Relaxed surfaces of Tm3Mg11 (Immm)

Miller indices refer to the conventional cell with roughly a = 5.0 Å, b = 11.2 Å, c = 12.5 Å. A slab's termination, or an adsorbate's site, needn't be the most stable one. Unless it was free, the lattice is the bulk crystal's, which may come from another functional.

A (011) slab (22 Mg and 6 Tm atoms), relaxed in RPBE with the first 10 atoms held:
28
Lattice="5.0081 0 0 0 17.0518 0 0 0 23.7861" pbc="T T F"
Mg 2.504 4.276 10.825
Mg 0 12.801 10.825
Mg 2.504 7.15 11.847
Mg 0 15.676 11.847
Tm 2.504 0.823 11.893
Mg 0 3.021 11.939
Tm 0 9.348 11.893
Mg 2.504 11.547 11.939
Mg 0 5.895 12.962
Mg 2.504 14.421 12.962
Mg 2.504 5.528 8.021
Mg 2.504 1.855 8.672
Mg 0 3.663 8.686
Mg 0 10.253 8.724
Mg 2.504 12.045 8.883
Mg 2.504 8.843 9.447
Mg 0 0.598 9.657
Tm 0 6.702 9.795
Tm 2.504 15.246 9.795
Tm 2.504 3.451 13.991
Tm 0 11.995 13.991
Mg 0 1.047 14.129
Mg 2.504 9.853 14.339
Mg 2.504 6.652 14.903
Mg 0 8.444 15.062
Mg 0 15.034 15.1
Mg 2.504 16.842 15.114
Mg 2.504 13.169 15.765

A (011) slab (22 Mg and 6 Tm atoms), relaxed in RPBE with the first 17 atoms held:
28
Lattice="5.0081 0 0 0 17.0518 0 0 0 23.7861" pbc="T T F"
Mg 2.504 5.528 6.771
Mg 2.504 1.855 7.422
Mg 0 3.663 7.436
Mg 0 10.253 7.474
Mg 2.504 12.045 7.633
Mg 2.504 8.843 8.197
Mg 0 0.598 8.407
Tm 0 6.702 8.545
Tm 2.504 15.246 8.545
Mg 2.504 4.276 9.575
Mg 0 12.801 9.575
Tm 2.504 0.823 10.643
Mg 2.504 7.15 10.597
Tm 0 9.348 10.643
Mg 0 15.676 10.597
Mg 0 3.021 10.689
Mg 2.504 11.547 10.689
Mg 2.504 14.424 11.752
Mg 0 5.837 11.93
Tm 2.504 3.445 12.75
Tm 0 11.999 12.739
Mg 0 1.04 12.875
Mg 2.504 9.863 13.094
Mg 2.504 6.664 13.69
Mg 0 8.472 13.83
Mg 0 15.032 13.865
Mg 2.504 16.846 13.875
Mg 2.504 13.159 14.536

A (011) slab with N added as an adsorbate (22 Mg, 1 N and 6 Tm atoms), relaxed in RPBE with the first 17 atoms held:
29
Lattice="5.0081 0 0 0 17.0518 0 0 0 23.7861" pbc="T T F"
Mg 2.504 5.528 6.771
Mg 2.504 1.855 7.422
Mg 0 3.663 7.436
Mg 0 10.253 7.474
Mg 2.504 12.045 7.633
Mg 2.504 8.843 8.197
Mg 0 0.598 8.407
Tm 0 6.702 8.545
Tm 2.504 15.246 8.545
Mg 2.504 4.276 9.575
Mg 0 12.801 9.575
Tm 2.504 0.823 10.643
Mg 2.504 7.15 10.597
Tm 0 9.348 10.643
Mg 0 15.676 10.597
Mg 0 3.021 10.689
Mg 2.504 11.547 10.689
Mg 2.51 14.391 11.724
Mg 0.008 5.855 11.909
Tm 0.006 11.979 12.727
N 2.216 1.359 12.799
Tm 2.503 3.425 12.811
Mg 0.111 0.941 12.856
Mg 2.509 9.885 13.108
Mg 2.509 6.73 13.674
Mg 0.006 8.508 13.827
Mg 0.028 14.969 13.931
Mg 2.585 16.708 13.932
Mg 2.525 13.103 14.531

A (011) slab with N added as an adsorbate (22 Mg, 1 N and 6 Tm atoms), relaxed in RPBE with the first 17 atoms held:
29
Lattice="5.0081 0 0 0 17.0518 0 0 0 23.7861" pbc="T T F"
Mg 2.504 5.528 6.771
Mg 2.504 1.855 7.422
Mg 0 3.663 7.436
Mg 0 10.253 7.474
Mg 2.504 12.045 7.633
Mg 2.504 8.843 8.197
Mg 0 0.598 8.407
Tm 0 6.702 8.545
Tm 2.504 15.246 8.545
Mg 2.504 4.276 9.575
Mg 0 12.801 9.575
Tm 2.504 0.823 10.643
Mg 2.504 7.15 10.597
Tm 0 9.348 10.643
Mg 0 15.676 10.597
Mg 0 3.021 10.689
Mg 2.504 11.547 10.689
Mg 2.504 14.388 11.716
Mg 0 5.859 11.91
Tm 0 11.975 12.724
N 2.504 1.346 12.816
Tm 2.504 3.432 12.811
Mg 0 0.97 12.852
Mg 2.504 9.881 13.102
Mg 2.504 6.732 13.676
Mg 0 8.509 13.826
Mg 0 14.971 13.915
Mg 2.504 16.68 13.951
Mg 2.504 13.111 14.523

A (011) slab (44 Mg and 12 Tm atoms), relaxed in r2SCAN with the first 22 atoms held:
56
Lattice="8.7534 0 0 -2.7836 9.4717 0 0 0 31.9963" pbc="T T F"
Mg 5.678 1.669 12.872
Mg 4.286 6.405 12.872
Mg 1.145 0.336 13.977
Mg -0.247 5.072 13.977
Tm 2.686 3.362 14.162
Tm 1.294 8.098 14.162
Mg 5.756 4.264 14.713
Mg 4.364 9 14.713
Mg -0.462 2.437 15.314
Mg -1.854 7.173 15.314
Mg 5.347 1.571 15.998
Mg 3.955 6.307 15.998
Mg 2.402 0.706 16.682
Mg 1.01 5.442 16.682
Mg 3.545 3.614 17.284
Mg 2.153 8.35 17.284
Tm 6.616 4.517 17.834
Tm 5.224 9.253 17.834
Mg 0.795 2.806 18.019
Mg -0.597 7.542 18.019
Mg 5.015 1.474 19.124
Mg 3.623 6.21 19.124
Mg 4.517 3.905 8.075
Mg 3.525 1.024 8.707
Mg 1.161 2.92 8.684
Mg 2.095 5.773 8.69
Mg -0.311 7.619 8.728
Mg -0.977 4.847 9.362
Mg 0.668 0.21 9.648
Tm 6.476 1.853 9.686
Tm 5.035 6.679 9.696
Mg 2.129 8.352 10.644
Mg 3.49 3.593 10.878
Mg 1.54 5.634 11.699
Mg 2.977 0.841 11.75
Tm 0.215 2.649 11.815
Mg 6.218 4.394 11.762
Tm -1.22 7.352 11.844
Mg 4.796 9.135 11.806
Tm 1.768 0.527 20.152
Mg 3.083 3.484 20.234
Tm 0.333 5.23 20.181
Mg 6.324 7.037 20.246
Mg 1.722 8.215 20.19
Mg 7.762 2.244 20.297
Mg 5.811 4.285 21.118
Mg 4.388 8.998 21.353
Tm 4.266 1.199 22.3
Tm 2.825 6.026 22.31
Mg -0.12 7.669 22.349
Mg 1.525 3.032 22.634
Mg 0.859 0.259 23.268
Mg 7.207 2.105 23.306
Mg -0.613 4.958 23.312
Mg 5.777 6.854 23.289
Mg 4.784 3.974 23.922

A (011) slab (22 Mg and 6 Tm atoms), relaxed in r2SCAN with the first 11 atoms held:
28
Lattice="4.9361 0 0 2.4681 8.3982 0 0 0 31.3121" pbc="T T F"
Mg 4.936 5.918 12.872
Mg 4.936 1.193 13.977
Tm 2.468 3.524 14.162
Mg 2.468 6.725 14.713
Mg 2.468 0.244 15.314
Mg 4.936 5.573 15.998
Mg 4.936 2.503 16.682
Mg 2.468 4.42 17.284
Tm 2.468 7.621 17.834
Mg 2.468 1.554 18.019
Mg 4.936 5.227 19.124
Mg 2.468 5.458 8.027
Mg 2.468 1.955 8.72
Mg 4.936 3.698 8.687
Mg 4.936 0.501 9.403
Tm 4.936 6.746 9.694
Mg 2.468 4.408 10.856
Mg 4.936 3.065 11.705
Tm 2.468 0.941 11.821
Mg 2.468 7.235 11.788
Tm 4.936 1.875 20.152
Mg 2.468 4.05 20.209
Mg 4.936 8.06 20.267
Mg 2.468 6.816 21.429
Tm 4.936 4.486 22.289
Mg 2.468 2.156 22.361
Mg 4.936 1.004 23.34
Mg 4.936 7.62 23.288

A (100) slab (55 Mg and 15 Tm atoms), relaxed in r2SCAN:
70
Lattice="11.2107 0 0 0 12.5076 0 0 0 25.1723" pbc="T T F"
Mg 4.084 4.599 7.511
Mg 7.126 4.599 7.511
Mg 1.587 6.254 7.458
Mg 9.623 6.254 7.458
Mg 4.084 7.908 7.511
Mg 7.126 7.908 7.511
Mg 5.605 0 7.625
Tm 0 0 7.736
Mg 2.933 1.713 7.668
Mg 8.277 1.713 7.668
Mg 2.933 10.795 7.668
Mg 8.277 10.795 7.668
Tm 0 3.465 8.016
Tm 0 9.042 8.016
Tm 5.605 6.254 9.946
Tm 5.605 2.803 10.008
Tm 5.605 9.705 10.008
Mg 3.947 0 10.115
Mg 7.263 0 10.115
Mg 2.564 4.464 10.11
Mg 8.647 4.464 10.11
Mg 0 6.254 10.092
Mg 2.564 8.044 10.11
Mg 8.647 8.044 10.11
Mg 1.458 1.617 10.202
Mg 9.753 1.617 10.202
Mg 1.458 10.89 10.202
Mg 9.753 10.89 10.202
Tm 0 0 12.586
Mg 5.605 0 12.586
Mg 3.141 1.859 12.586
Mg 8.069 1.859 12.586
Tm 0 3.509 12.586
Mg 4.207 4.669 12.586
Mg 7.004 4.669 12.586
Mg 1.697 6.254 12.586
Mg 9.513 6.254 12.586
Mg 4.207 7.838 12.586
Mg 7.004 7.838 12.586
Tm 0 8.998 12.586
Mg 3.141 10.648 12.586
Mg 8.069 10.648 12.586
Mg 1.458 1.617 14.971
Mg 9.753 1.617 14.971
Mg 1.458 10.89 14.971
Mg 9.753 10.89 14.971
Mg 3.947 0 15.057
Mg 7.263 0 15.057
Mg 2.564 4.464 15.062
Mg 8.647 4.464 15.062
Mg 0 6.254 15.08
Mg 2.564 8.044 15.062
Mg 8.647 8.044 15.062
Tm 5.605 2.803 15.165
Tm 5.605 6.254 15.227
Tm 5.605 9.705 15.165
Tm 0 3.465 17.156
Tm 0 9.042 17.156
Tm 0 0 17.436
Mg 5.605 0 17.547
Mg 2.933 1.713 17.504
Mg 8.277 1.713 17.504
Mg 2.933 10.795 17.504
Mg 8.277 10.795 17.504
Mg 4.084 4.599 17.662
Mg 7.126 4.599 17.662
Mg 1.587 6.254 17.714
Mg 9.623 6.254 17.714
Mg 4.084 7.908 17.662
Mg 7.126 7.908 17.662

A (013) slab (33 Mg and 9 Tm atoms), relaxed in r2SCAN with the first 14 atoms held:
42
Lattice="4.9361 0 0 2.4681 17.9413 0 0 0 26.3991" pbc="T T F"
Tm 2.468 7.434 11.558
Mg 2.468 10.927 12.21
Tm 4.936 13.646 12.182
Mg 4.936 9.335 12.604
Mg 4.936 17.086 12.689
Mg 4.936 3.798 12.91
Mg 2.468 15.623 13.431
Mg 2.468 2.18 13.512
Mg 4.936 6.678 13.593
Mg 4.936 0.562 14.113
Mg 2.468 5.215 14.334
Mg 2.468 12.966 14.419
Tm 2.468 8.655 14.841
Mg 4.936 11.374 14.813
Tm 2.467 17.899 7.857
Mg 4.935 3.579 8.299
Mg 2.467 2.09 8.497
Tm 2.467 5.963 8.515
Mg 4.935 14.596 8.951
Mg 2.467 9.695 9.115
Mg 4.936 8.143 9.429
Mg 4.935 17.431 9.754
Mg 4.935 11.2 10.026
Mg 2.467 12.947 9.975
Mg 2.467 15.931 10.514
Mg 4.936 5.511 10.551
Tm 4.935 1.352 10.873
Mg 2.467 3.905 11.007
Tm 4.937 14.859 15.47
Mg 2.468 0.388 15.966
Tm 4.935 2.977 16.204
Mg 2.468 16.762 16.432
Mg 4.935 6.398 16.548
Mg 4.936 9.408 17.008
Mg 2.467 11.139 16.974
Mg 2.466 4.857 17.406
Mg 2.468 14.167 17.616
Mg 2.467 7.899 17.918
Mg 4.937 12.613 17.926
Mg 2.467 2.083 18.46
Tm 4.936 16.295 18.512
Mg 4.935 0.553 18.797

A (141) slab (55 Mg and 15 Tm atoms), relaxed in r2SCAN with the first 18 atoms held:
70
Lattice="11.1961 0 0 3.722 12.921 0 0 0 26.209" pbc="T T F"
Mg 8.436 0.91 11.271
Tm 2.71 2.825 11.382
Tm 3.36 11.306 12.434
Mg 5.109 0.299 12.546
Mg 8.242 3.68 12.827
Mg 4.663 8.187 12.804
Mg 11.175 11.422 12.776
Mg 7.215 6.689 12.963
Mg 10.738 2.018 13.105
Tm 12.599 8.478 13.105
Mg 6.787 10.268 13.246
Mg 2.038 0.356 13.382
Mg 2.827 5.534 13.433
Mg 9.339 8.769 13.405
Mg 5.171 3.737 13.663
Tm 10.642 5.651 13.775
Tm 7.57 1.211 14.827
Mg 1.844 3.125 14.938
Mg 11.256 2.477 7.814
Mg 6.824 5.891 7.889
Tm 10.142 5.55 8.037
Mg 4.357 7.604 7.981
Mg 7.241 10.924 8.025
Mg 4.911 3.237 8.33
Mg 9.494 8.868 8.271
Mg 2.789 1.06 8.396
Tm 8.122 2.855 8.448
Mg 12.403 7.786 8.379
Mg 13.041 12.811 8.395
Mg 2.202 4.584 8.459
Mg 4.281 10.896 9.004
Tm 6.004 0.084 9.134
Tm 6.661 8.5 10.122
Mg 12.092 10.476 10.103
Mg 0.286 0.813 10.34
Mg 8.015 5.389 10.454
Mg 3.189 8.575 10.463
Mg 10.537 3.741 10.635
Tm 4.709 5.668 10.604
Mg 6.535 12.074 10.758
Mg 12.605 5.964 10.93
Mg 10.118 7.499 10.886
Mg 9.07 10.436 10.921
Mg 6.078 2.74 11
Mg 4.202 1.295 15.209
Mg 4.932 6.52 15.288
Mg 3.884 9.458 15.323
Mg 12.593 10.992 15.279
Mg 7.467 4.882 15.451
Mg 10.939 0.294 15.574
Tm 9.293 11.288 15.605
Mg 10.813 8.382 15.746
Mg 5.986 11.568 15.755
Mg 9.994 3.222 15.869
Mg 1.91 6.48 16.106
Tm 7.341 8.456 16.088
Tm 4.275 3.952 17.075
Mg 9.721 6.06 17.205
Tm 2.158 1.18 17.762
Mg 7.491 2.975 17.813
Mg 12.157 4.145 17.814
Mg 12.795 9.17 17.83
Mg 11.8 12.373 17.75
Mg 5.368 0.798 17.879
Mg 4.508 8.089 17.938
Mg 6.761 6.033 18.184
Mg 9.645 9.352 18.228
Tm 3.86 11.406 18.172
Mg 7.178 11.065 18.32
Mg 10.22 1.559 18.395

A (001) slab (22 Mg and 6 Tm atoms), relaxed in r2SCAN:
28
Lattice="4.9361 0 0 0 11.2107 0 0 0 27.0547" pbc="T T F"
Tm 0 0 8.053
Mg 0 4.084 8.596
Mg 0 7.127 8.596
Mg 2.468 2.355 8.78
Mg 2.468 8.855 8.78
Tm 2.468 5.605 10.303
Mg 0 1.793 10.531
Mg 0 9.417 10.531
Mg 2.468 0 10.664
Mg 0 4.227 12.026
Mg 0 6.983 12.026
Mg 2.468 2.609 12.301
Mg 2.468 8.601 12.301
Tm 0 0 13.201
Tm 2.468 5.605 13.854
Mg 0 2.996 14.754
Mg 0 8.215 14.754
Mg 2.468 1.378 15.029
Mg 2.468 9.833 15.029
Mg 0 5.605 16.391
Mg 2.468 3.812 16.524
Mg 2.468 7.399 16.524
Tm 0 0 16.752
Mg 0 3.25 18.275
Mg 0 7.961 18.275
Mg 2.468 1.521 18.458
Mg 2.468 9.69 18.458
Tm 2.468 5.605 19.001

A (123) slab (44 Mg and 12 Tm atoms), relaxed in r2SCAN with the first 26 atoms held:
56
Lattice="8.7534 0 0 4.358 14.2766 0 0 0 25.5944" pbc="T T F"
Mg 8.174 5.293 10.881
Mg 2.171 4.207 11.005
Tm 10.426 10.755 10.97
Mg 6.704 2.48 11.122
Tm 1.209 1.091 11.413
Mg 7.765 8.229 11.413
Mg 4.82 9.331 11.364
Mg 10.71 7.127 11.462
Mg 8.825 13.978 11.703
Mg 4.605 12.251 11.82
Tm 5.104 5.703 11.855
Mg 7.355 11.165 11.944
Mg 3.987 2.539 12.406
Mg 8.576 3.484 13.189
Tm 7.46 0.32 13.74
Mg 9.566 9.135 13.65
Mg 3.563 8.049 13.774
Mg 8.096 6.322 13.891
Mg 6.212 13.173 14.133
Tm 2.601 4.933 14.182
Mg 3.348 10.969 14.231
Mg 9.157 12.071 14.182
Mg 5.859 3.543 14.472
Mg 1.639 1.816 14.589
Tm 6.496 9.545 14.624
Mg 4.389 0.73 14.714
Mg 9.891 10.102 7.796
Mg 6.753 1.473 7.972
Mg 0.761 0.439 8.248
Tm 9.108 6.983 8.504
Mg 9.673 13.042 8.464
Mg 3.336 5.426 8.615
Mg 9.311 3.419 8.661
Mg 6.226 4.33 8.721
Tm 4.065 11.535 8.723
Mg 3.208 8.402 8.99
Mg 7.166 10.014 8.982
Mg 5.94 7.302 9.064
Tm 3.771 1.889 9.236
Mg 6.917 12.942 9.603
Mg 11.563 13.959 10.425
Mg 5.358 6.34 15.169
Mg 10.005 7.358 15.991
Tm 8.792 4.135 16.358
Mg 10.981 12.998 16.53
Mg 9.756 10.286 16.612
Mg 4.96 11.898 16.604
Mg 6.337 1.694 16.873
Mg 3.253 2.605 16.933
Tm 4.104 8.765 16.871
Mg 0.474 0.597 16.979
Mg 7.248 7.258 17.131
Tm 7.813 13.317 17.091
Mg 3.049 5.585 17.347
Mg 5.81 4.55 17.623
Mg 7.03 10.198 17.798

A (010) slab (22 Mg and 6 Tm atoms), relaxed in r2SCAN with the first 11 atoms held:
28
Lattice="4.9361 0 0 0 12.5076 0 0 0 26.2022" pbc="T T F"
Mg 0 0 11.529
Tm 2.468 2.75 11.529
Tm 2.468 6.254 11.529
Tm 2.468 9.757 11.529
Mg 0 4.61 12.947
Mg 0 7.897 12.947
Mg 2.468 0 13.255
Mg 0 1.829 14.087
Mg 0 10.679 14.087
Mg 2.468 4.425 14.576
Mg 2.468 8.083 14.576
Mg 0 6.254 7.58
Mg 2.468 4.382 8.592
Mg 2.468 8.126 8.592
Mg 0 1.97 9.19
Mg 0 10.537 9.19
Mg 2.468 0 9.655
Mg 0 4.713 10.133
Mg 0 7.795 10.133
Mg 0 6.254 15.421
Mg 2.468 1.641 15.749
Mg 2.468 10.867 15.749
Tm 0 3.48 16.964
Tm 0 9.028 16.964
Tm 0 0 17.127
Mg 2.468 6.254 17.174
Mg 2.468 1.638 18.655
Mg 2.468 10.869 18.655

A (130) slab (88 Mg and 24 Tm atoms), relaxed in r2SCAN:
112
Lattice="11.1961 0 0 2.7766 20.749 0 0 0 27.2176" pbc="T T F"
Mg 9.493 16.246 7.708
Mg 11.974 14.6 7.834
Mg 2.75 5.659 7.941
Mg 8.486 7.585 8.425
Mg 5.842 20.463 8.425
Mg 10.288 10.262 8.498
Mg 4.041 17.806 8.487
Mg 1.771 8.515 8.721
Mg 6.631 16.011 8.737
Mg 10.927 5.54 8.785
Mg 8.606 18.977 8.795
Tm 7.102 10.389 9.08
Mg 3.833 10.677 9.209
Mg 5.528 13.262 9.188
Tm 2.767 20.673 9.22
Mg 7.963 0.259 9.261
Mg 9.74 2.828 9.303
Tm 5.118 7.531 9.349
Tm 8.997 13.361 9.264
Tm 11.934 17.781 9.327
Tm 1.924 2.818 9.433
Mg 7.661 5.013 9.748
Mg 12.376 12.114 9.71
Mg 3.205 15.176 9.741
Mg 5.175 1.39 9.757
Mg 4.571 4.473 10.282
Mg 10.569 8.001 10.622
Mg 6.235 18.379 10.638
Mg 11.348 14.967 10.703
Mg 8.85 16.624 10.729
Mg 1.979 6.248 10.757
Mg 9.52 10.855 11.445
Mg 7.597 7.914 11.497
Mg 3.25 18.214 11.497
Mg 2.498 0.38 11.562
Mg 5.204 9.742 11.644
Mg 6.939 12.412 11.603
Mg 12.025 20.024 11.702
Mg 11.114 1.933 11.755
Tm 7.828 2.243 11.976
Tm 1.832 9.671 11.976
Tm 3.685 12.633 12.015
Tm 5.671 15.488 12.03
Tm 9.982 5.115 12.15
Tm 8.686 19.966 12.18
Mg 4.605 2.427 12.494
Mg 6.495 5.195 12.483
Mg 11.594 12.734 12.524
Mg 2.284 15.593 12.551
Mg 2.092 3.91 12.696
Mg 4.22 7.043 12.689
Mg 9.04 14.226 12.777
Mg 11.11 17.354 12.783
Mg 1.143 6.9 13.536
Mg 9.872 8.594 13.588
Mg 7.351 10.244 13.639
Mg 8.025 17.1 13.579
Mg 5.504 18.75 13.629
Mg 3.037 20.444 13.682
Mg 4.266 9.99 14.434
Mg 6.336 13.118 14.441
Mg 10.507 2.685 14.522
Mg 11.156 20.301 14.528
Mg 6.104 1.4 14.735
Mg 7.994 4.168 14.724
Mg 1.895 11.751 14.667
Mg 3.781 14.61 14.694
Tm 6.689 7.378 15.038
Tm 2.617 1.48 15.067
Tm 4.771 4.352 15.241
Tm 9.705 11.856 15.187
Tm 11.691 14.711 15.203
Tm 13.544 17.673 15.242
Mg 1.485 4.662 15.463
Mg 3.351 7.32 15.516
Mg 8.437 14.932 15.615
Mg 10.172 17.602 15.574
Mg 10.101 6.215 15.656
Mg 12.125 9.13 15.72
Mg 7.779 19.429 15.721
Mg 5.855 16.489 15.773
Mg 10.62 0.347 16.46
Mg 6.525 10.72 16.489
Mg 4.028 12.377 16.514
Mg 9.14 8.964 16.58
Mg 4.807 19.343 16.596
Mg 8.028 2.122 16.936
Mg 4.938 1.582 17.47
Mg 7.424 5.205 17.461
Mg 12.171 12.168 17.477
Mg 3 15.229 17.507
Tm 10.675 3.777 17.784
Mg 2.859 3.767 17.914
Tm 3.442 9.563 17.891
Tm 10.258 19.813 17.869
Mg 4.636 6.336 17.957
Tm 1.413 6.671 17.998
Tm 6.379 13.983 17.953
Mg 9.848 14.082 18.03
Mg 11.543 16.667 18.008
Tm 8.274 16.955 18.138
Mg 1.672 1.055 18.433
Mg 6.77 8.367 18.423
Mg 8.745 11.333 18.481
Mg 13.605 18.829 18.496
Mg 11.335 9.538 18.731
Mg 5.088 17.081 18.719
Mg 9.533 6.88 18.792
Mg 6.889 19.759 18.792
Mg 9.849 0.936 19.277
Mg 3.402 12.744 19.383
Mg 5.883 11.098 19.51

A (031) slab (66 Mg and 18 Tm atoms), relaxed in r2SCAN with the first 34 atoms held:
84
Lattice="9.8723 0 0 2.4681 19.5808 0 0 0 26.119" pbc="T T F"
Mg 4.936 15.203 11.231
Mg 9.872 15.203 11.231
Mg 4.936 5.556 11.308
Mg 9.872 5.556 11.308
Mg 4.936 10.38 11.269
Mg 9.872 10.38 11.269
Mg 2.468 1.763 11.875
Mg 7.404 1.763 11.875
Tm 2.468 13.015 12.057
Tm 7.404 13.015 12.057
Mg 4.936 18.352 12.172
Mg 9.872 18.352 12.172
Mg 2.468 5.268 12.922
Mg 7.404 5.268 12.922
Mg 2.468 9.885 12.923
Mg 7.404 9.885 12.923
Tm 2.468 16.372 13.059
Tm 7.404 16.372 13.059
Mg 4.936 3.277 13.196
Mg 9.872 3.277 13.196
Mg 4.936 7.895 13.197
Mg 9.872 7.895 13.197
Mg 4.936 14.391 13.947
Mg 9.872 14.391 13.947
Tm 4.936 0.147 14.062
Tm 9.872 0.147 14.062
Mg 4.936 11.4 14.244
Mg 9.872 11.4 14.244
Mg 2.468 2.783 14.85
Mg 7.404 2.783 14.85
Mg 2.468 7.606 14.811
Mg 7.404 7.606 14.811
Mg 4.936 17.541 14.888
Mg 9.872 17.541 14.888
Mg 4.938 2.827 7.558
Mg 9.869 3.201 7.635
Mg 7.406 18.794 7.706
Mg 4.925 6.105 8.401
Mg 9.86 6.211 8.425
Mg 4.932 9.139 8.62
Mg 9.874 9.199 8.612
Tm 2.392 0.914 8.772
Tm 7.481 0.913 8.776
Mg 5.033 17.279 9.107
Mg 9.777 17.279 9.107
Mg 2.472 10.89 9.507
Mg 7.396 10.908 9.506
Mg 4.924 12.869 9.542
Mg 9.884 12.86 9.536
Tm 2.464 4.229 9.563
Tm 7.402 4.232 9.563
Mg 7.404 15.205 9.591
Mg 2.467 15.275 9.672
Mg 9.872 2.237 10.436
Mg 4.935 2.273 10.393
Tm 2.465 7.675 10.475
Tm 7.404 7.682 10.483
Mg 2.47 18.691 10.485
Mg 7.405 18.871 10.707
Mg 7.403 13.872 15.412
Tm 4.936 5.481 15.636
Tm 9.875 5.487 15.644
Mg 2.466 14.052 15.634
Mg 2.468 10.926 15.683
Mg 7.406 10.889 15.726
Mg 2.469 17.468 16.447
Mg 7.405 17.538 16.528
Mg 2.456 0.302 16.583
Mg 7.417 0.294 16.577
Mg 4.944 2.255 16.613
Mg 9.868 2.272 16.612
Tm 4.939 8.93 16.556
Tm 9.877 8.933 16.556
Mg 5.032 15.464 17.012
Mg 9.775 15.465 17.012
Tm 4.859 12.25 17.343
Tm 9.949 12.249 17.346
Mg 2.466 3.963 17.507
Mg 7.408 4.023 17.499
Mg 2.48 6.951 17.694
Mg 7.415 7.058 17.718
Mg 7.402 13.949 18.413
Mg 2.472 9.962 18.484
Mg 7.402 10.336 18.561

A (147) slab (88 Mg and 24 Tm atoms), relaxed in r2SCAN with the first 56 atoms held:
112
Lattice="11.1961 0 0 -3.7512 21.45 0 0 0 28.5887" pbc="T T F"
Mg 10.54 0.505 12.041
Mg 7.915 6.617 11.973
Mg 6.381 11.661 11.966
Mg 4.231 13.694 12.026
Mg 6.075 19.079 12.009
Mg 5.613 8.753 12.133
Tm 0.85 13.336 12.076
Tm -1.861 19.478 12.133
Mg 6.996 3.813 12.24
Tm 10.376 4.17 12.189
Mg 0.687 17.002 12.225
Mg 4.845 5.846 12.3
Mg 3.311 10.889 12.293
Mg 1.4 19.878 12.257
Mg 1.895 1.04 13.45
Mg -0.016 10.028 13.414
Mg -1.551 15.072 13.407
Mg 2.608 3.916 13.482
Tm 4.114 16.747 13.517
Mg 7.495 17.104 13.467
Tm 5.155 1.439 13.574
Tm 2.445 7.581 13.63
Mg 8.878 12.164 13.574
Mg 8.415 1.838 13.698
Mg -0.936 7.224 13.681
Mg 8.11 9.256 13.741
Mg 6.575 14.3 13.734
Mg 3.951 20.412 13.666
Mg 1.714 18.482 14.848
Mg 5.159 4.45 14.891
Mg 5.872 7.326 14.923
Mg 3.248 13.439 14.855
Mg -0.437 20.515 14.908
Tm 8.419 4.85 15.015
Mg 0.946 15.575 15.015
Tm 7.379 20.157 14.958
Mg -0.229 2.373 15.107
Mg 0.484 5.249 15.139
Mg 2.328 10.634 15.122
Tm 5.709 10.992 15.071
Mg 0.178 12.667 15.182
Mg -1.356 17.711 15.175
Mg 8.729 0.443 16.289
Mg 6.579 2.476 16.349
Mg 8.424 7.861 16.332
Mg 6.513 16.849 16.296
Tm 3.198 2.118 16.399
Mg 9.137 10.737 16.364
Mg 3.035 5.784 16.548
Tm 0.488 8.26 16.456
Tm -2.223 14.403 16.513
Mg 4.21 18.985 16.456
Mg 3.748 8.66 16.58
Mg 5.593 14.045 16.563
Mg 3.442 16.078 16.623
Mg 1.908 21.121 16.616
Mg 2.372 17.086 7.848
Mg 4.651 14.984 7.909
Mg 5.302 17.864 7.982
Tm 8.157 15.336 8.204
Mg 2.659 20.215 8.376
Mg -0.781 12.47 9.059
Mg 6.223 12.896 9.222
Mg 0.251 15.229 9.176
Tm 2.725 12.71 9.304
Mg 7.846 18.437 9.345
Mg 5.632 20.594 9.261
Mg -2.579 21.232 9.398
Tm 0.052 18.624 9.476
Mg 9.837 2.158 9.649
Mg 5.007 10.283 9.593
Mg 3.914 0.316 10.427
Mg 3.037 8.216 10.505
Mg 0.853 10.339 10.468
Mg 2.802 15.685 10.521
Tm 6.056 16.016 10.647
Mg 1.532 2.458 10.71
Mg 3.524 18.52 10.682
Tm 8.789 10.078 10.779
Tm 7.134 0.711 10.933
Mg 4.463 3.185 10.868
Mg -0.175 7.54 10.876
Mg -1.908 16.473 10.888
Mg 2.012 5.418 11.013
Mg 8.496 13.632 10.975
Mg 0.386 0.876 17.57
Tm 6.438 5.622 17.621
Mg 1.289 14.113 17.607
Mg 9.119 3.074 17.736
Mg 0.502 11.267 17.7
Mg -1.197 20.201 17.713
Tm 1.032 17.652 17.817
Mg 0.877 3.84 17.885
Mg 9.809 5.897 17.857
Tm 3.717 11.77 17.922
Mg 6.983 12.025 18.041
Mg 6.328 9.09 18.126
Mg -2.231 17.4 18.128
Mg 6.783 19.534 18.082
Mg 4.81 17.471 19.001
Tm -1.495 9.097 19.092
Mg 1.116 6.564 19.185
Mg 4.083 7.197 19.261
Mg 1.91 9.33 19.259
Tm 7.073 15.025 19.272
Mg -1.649 12.505 19.397
Mg 3.502 14.91 19.388
Mg -0.599 15.264 19.552
Tm 1.633 12.426 20.384
Mg 4.426 9.964 20.589
Mg 7.38 10.784 20.731
Mg 5.103 12.832 20.667
